Relaxed surfaces of Zr6N (P-31m)

Miller indices refer to the conventional cell with roughly a = 5.7 Å, c = 5.2 Å. A slab's termination, or an adsorbate's site, needn't be the most stable one. Unless it was free, the lattice is the bulk crystal's, which may come from another functional.

A (10-10) slab (2 N and 12 Zr atoms), relaxed in r2SCAN:
14
Lattice="5.1768 0 0 0 5.686 0 0 0 23.1297" pbc="T T F"
Zr 1.246 1.093 7.617
Zr 3.931 4.593 7.617
N 0 0 9.01
Zr 3.856 1.866 9.157
Zr 1.321 3.82 9.157
Zr 1.269 0.921 10.725
Zr 3.908 4.765 10.725
Zr 3.908 1.922 12.404
Zr 1.269 3.764 12.404
Zr 1.321 0.977 13.972
Zr 3.856 4.709 13.972
N 0 2.843 14.12
Zr 3.931 1.75 15.513
Zr 1.246 3.936 15.513

A (10-10) slab with O added as an adsorbate (2 N, 1 O and 12 Zr atoms), relaxed in r2SCAN with the first 7 atoms held:
15
Lattice="5.1768 0 0 0 5.686 0 0 0 23.1297" pbc="T T F"
Zr 1.246 1.093 6.367
Zr 3.931 4.593 6.367
N 0 0 7.76
Zr 3.856 1.866 7.907
Zr 1.321 3.82 7.907
Zr 1.269 0.921 9.475
Zr 3.908 4.765 9.475
Zr 3.879 1.93 11.147
Zr 1.298 3.756 11.147
Zr 1.264 1.012 12.815
Zr 3.913 4.674 12.815
N 0 2.843 12.85
Zr 3.815 1.754 14.243
Zr 1.361 3.932 14.243
O 2.588 0 14.256

A (10-10) slab with O added as an adsorbate (2 N, 1 O and 12 Zr atoms), relaxed in r2SCAN with the first 7 atoms held:
15
Lattice="5.1768 0 0 0 5.686 0 0 0 23.1297" pbc="T T F"
Zr 1.246 1.093 6.367
Zr 3.931 4.593 6.367
N 0 0 7.76
Zr 3.856 1.866 7.907
Zr 1.321 3.82 7.907
Zr 1.269 0.921 9.475
Zr 3.908 4.765 9.475
Zr 3.888 1.902 11.174
Zr 1.279 3.756 11.153
Zr 1.28 1.021 12.765
Zr 3.811 4.715 12.754
N 5.149 2.884 12.853
Zr 3.792 1.848 14.283
Zr 1.231 3.863 14.297
O 1.795 1.952 14.755

A (10-10) slab (3 N and 18 Zr atoms), relaxed in r2SCAN:
21
Lattice="5.1768 0 0 0 5.686 0 0 0 28.0539" pbc="T T F"
Zr 1.244 1.099 7.618
Zr 3.933 4.587 7.618
N 0 0 9.011
Zr 3.85 1.863 9.155
Zr 1.327 3.823 9.155
Zr 1.26 0.929 10.72
Zr 3.916 4.757 10.72
Zr 3.878 1.929 12.418
Zr 1.299 3.757 12.418
Zr 1.279 0.994 14.027
N 0 2.843 14.027
Zr 3.897 4.692 14.027
Zr 3.878 1.929 15.636
Zr 1.299 3.757 15.636
Zr 1.26 0.929 17.334
Zr 3.916 4.757 17.334
Zr 3.85 1.863 18.899
Zr 1.327 3.823 18.899
N 0 0 19.043
Zr 1.244 1.099 20.436
Zr 3.933 4.587 20.436

A (10-10) slab with Zr12 beyond the crystal's formula (4 N and 36 Zr atoms), relaxed in r2SCAN:
40
Lattice="5.1768 0 0 0 11.372 0 0 0 28.0539" pbc="T T F"
Zr 3.953 4.585 7.623
Zr 1.224 6.787 7.623
Zr 1.328 1.1 7.664
Zr 3.849 10.273 7.664
N 0 5.686 9.011
Zr 1.351 3.809 9.146
Zr 3.826 7.563 9.146
Zr 3.918 1.898 9.167
Zr 1.259 9.474 9.167
Zr 3.923 4.753 10.712
Zr 1.254 6.619 10.712
Zr 1.318 0.96 10.765
Zr 3.859 10.412 10.765
Zr 3.893 1.916 12.425
Zr 1.292 3.756 12.408
Zr 3.885 7.616 12.408
Zr 1.284 9.456 12.425
Zr 1.285 0.997 14.022
N 0 2.843 14.027
Zr 3.892 4.689 14.032
Zr 1.285 6.683 14.032
N 0 8.529 14.027
Zr 3.892 10.375 14.022
Zr 3.885 1.93 15.646
Zr 1.284 3.77 15.629
Zr 3.893 7.602 15.629
Zr 1.292 9.442 15.646
Zr 1.254 0.933 17.342
Zr 3.859 4.726 17.289
Zr 1.318 6.646 17.289
Zr 3.923 10.439 17.342
Zr 3.826 1.877 18.908
Zr 1.259 3.788 18.887
Zr 3.918 7.584 18.887
Zr 1.351 9.495 18.908
N 0 0 19.043
Zr 1.224 1.101 20.431
Zr 3.849 4.587 20.39
Zr 1.328 6.786 20.39
Zr 3.953 10.271 20.431

A (10-10) slab with Zr4 beyond the crystal's formula (4 N and 28 Zr atoms), relaxed in r2SCAN:
32
Lattice="5.1768 0 0 0 11.372 0 0 0 26.5672" pbc="T T F"
Zr 3.928 1.863 7.752
Zr 1.258 3.814 7.778
Zr 1.216 6.531 9.207
Zr 3.966 10.513 9.185
Zr 1.312 0.961 9.277
Zr 3.874 4.719 9.298
Zr 3.881 1.847 10.82
N 0.006 5.707 10.828
N 5.169 11.349 10.807
Zr 1.295 3.836 10.859
Zr 3.907 7.548 10.874
Zr 1.272 9.511 10.852
Zr 1.265 0.926 12.437
Zr 1.311 6.615 12.406
Zr 3.866 10.431 12.387
Zr 3.906 4.766 12.456
Zr 3.912 1.917 14.13
Zr 1.271 9.449 14.111
Zr 1.311 3.784 14.18
Zr 3.866 7.6 14.161
Zr 1.296 0.996 15.747
Zr 3.904 4.704 15.715
Zr 1.27 6.667 15.694
N 5.171 8.508 15.739
Zr 3.881 10.379 15.708
N 0.008 2.866 15.761
Zr 3.865 1.882 17.29
Zr 1.303 9.496 17.269
Zr 1.211 3.702 17.382
Zr 3.961 7.684 17.361
Zr 1.248 0.98 18.815
Zr 3.919 10.401 18.789

A (10-10) slab with Zr20 beyond the crystal's formula (2 N and 32 Zr atoms), relaxed in r2SCAN:
34
Lattice="5.1768 0 0 0 11.372 0 0 0 26.5672" pbc="T T F"
Zr 3.889 1.81 7.722
Zr 1.305 9.562 7.727
Zr 1.283 3.959 7.761
Zr 3.876 7.414 7.765
Zr 1.29 0.886 9.242
Zr 3.906 10.491 9.238
Zr 3.872 4.785 9.273
Zr 1.288 6.58 9.269
Zr 3.912 1.859 10.816
Zr 1.308 3.798 10.843
Zr 3.868 7.569 10.841
Zr 1.28 9.521 10.819
N 0.008 0 10.878
Zr 1.3 0.952 12.437
Zr 3.871 10.455 12.433
Zr 3.876 4.721 12.464
Zr 1.315 6.615 12.454
Zr 3.861 1.914 14.113
Zr 1.301 3.808 14.103
Zr 3.877 7.577 14.13
Zr 1.306 9.446 14.134
Zr 1.309 0.96 15.726
Zr 3.869 4.731 15.725
N 5.168 8.529 15.689
Zr 3.897 10.38 15.748
Zr 1.265 6.67 15.751
Zr 3.889 1.949 17.298
Zr 1.305 3.744 17.294
Zr 3.887 7.643 17.325
Zr 1.271 9.41 17.33
Zr 1.301 1.115 18.802
Zr 3.894 4.57 18.806
Zr 1.288 6.719 18.845
Zr 3.871 10.339 18.84

A (10-10) slab with Zr16 beyond the crystal's formula (1 N and 22 Zr atoms), relaxed in r2SCAN:
23
Lattice="5.1768 0 0 0 5.686 0 0 0 31.4914" pbc="T T F"
Zr 3.881 1.772 7.802
Zr 1.296 3.914 7.802
Zr 1.296 0.889 9.287
Zr 3.881 4.797 9.287
Zr 3.879 1.901 10.865
Zr 1.297 3.785 10.865
Zr 1.312 0.94 12.47
Zr 3.864 4.746 12.47
Zr 3.895 1.915 14.138
Zr 1.282 3.771 14.138
Zr 1.29 0.993 15.746
N 0 2.843 15.746
Zr 3.887 4.693 15.746
Zr 3.895 1.915 17.353
Zr 1.282 3.771 17.353
Zr 1.312 0.94 19.022
Zr 3.864 4.746 19.022
Zr 3.879 1.901 20.626
Zr 1.297 3.785 20.626
Zr 1.296 0.889 22.205
Zr 3.881 4.797 22.205
Zr 3.881 1.772 23.69
Zr 1.296 3.914 23.69

A (10-10) slab with Zr12 beyond the crystal's formula (1 N and 18 Zr atoms), relaxed in r2SCAN:
19
Lattice="5.1768 0 0 0 5.686 0 0 0 28.0539" pbc="T T F"
Zr 1.31 1.069 7.687
Zr 3.867 4.617 7.687
Zr 3.886 1.951 9.17
Zr 1.291 3.735 9.17
Zr 1.309 0.943 10.756
Zr 3.868 4.743 10.756
Zr 3.898 1.924 12.413
Zr 1.279 3.762 12.413
Zr 1.292 0.996 14.027
N 0 2.843 14.027
Zr 3.884 4.69 14.027
Zr 3.898 1.924 15.64
Zr 1.279 3.762 15.64
Zr 1.309 0.943 17.298
Zr 3.868 4.743 17.298
Zr 3.886 1.951 18.884
Zr 1.291 3.735 18.884
Zr 1.31 1.069 20.367
Zr 3.867 4.617 20.367

A (10-10) slab with Zr4 beyond the crystal's formula (2 N and 16 Zr atoms), relaxed in r2SCAN:
18
Lattice="5.1768 0 0 0 5.686 0 0 0 26.5672" pbc="T T F"
Zr 3.884 1.759 7.688
Zr 1.293 3.927 7.688
Zr 1.284 0.886 9.228
Zr 3.893 4.8 9.228
Zr 3.896 1.846 10.789
Zr 1.281 3.84 10.789
N 0 0 10.867
Zr 1.304 0.94 12.418
Zr 3.873 4.746 12.418
Zr 3.873 1.903 14.149
Zr 1.304 3.783 14.149
N 0 2.843 15.7
Zr 1.281 0.997 15.778
Zr 3.896 4.689 15.778
Zr 3.893 1.957 17.34
Zr 1.284 3.729 17.34
Zr 1.293 1.084 18.879
Zr 3.884 4.602 18.879

A (10-10) slab with Zr8 beyond the crystal's formula (2 N and 20 Zr atoms), relaxed in r2SCAN:
22
Lattice="5.1768 0 0 0 5.686 0 0 0 29.7727" pbc="T T F"
Zr 3.887 1.76 7.681
Zr 1.29 3.926 7.681
Zr 1.305 0.898 9.187
Zr 3.872 4.788 9.187
Zr 3.893 1.913 10.815
Zr 1.284 3.773 10.815
Zr 1.292 0.993 12.409
N 0 2.843 12.439
Zr 3.885 4.693 12.409
Zr 3.882 1.911 14.019
Zr 1.295 3.775 14.019
Zr 1.295 0.932 15.754
Zr 3.882 4.754 15.754
N 0 0 17.334
Zr 3.885 1.85 17.364
Zr 1.292 3.836 17.364
Zr 1.284 0.93 18.958
Zr 3.893 4.756 18.958
Zr 3.872 1.945 20.586
Zr 1.305 3.741 20.586
Zr 1.29 1.083 22.092
Zr 3.887 4.603 22.092
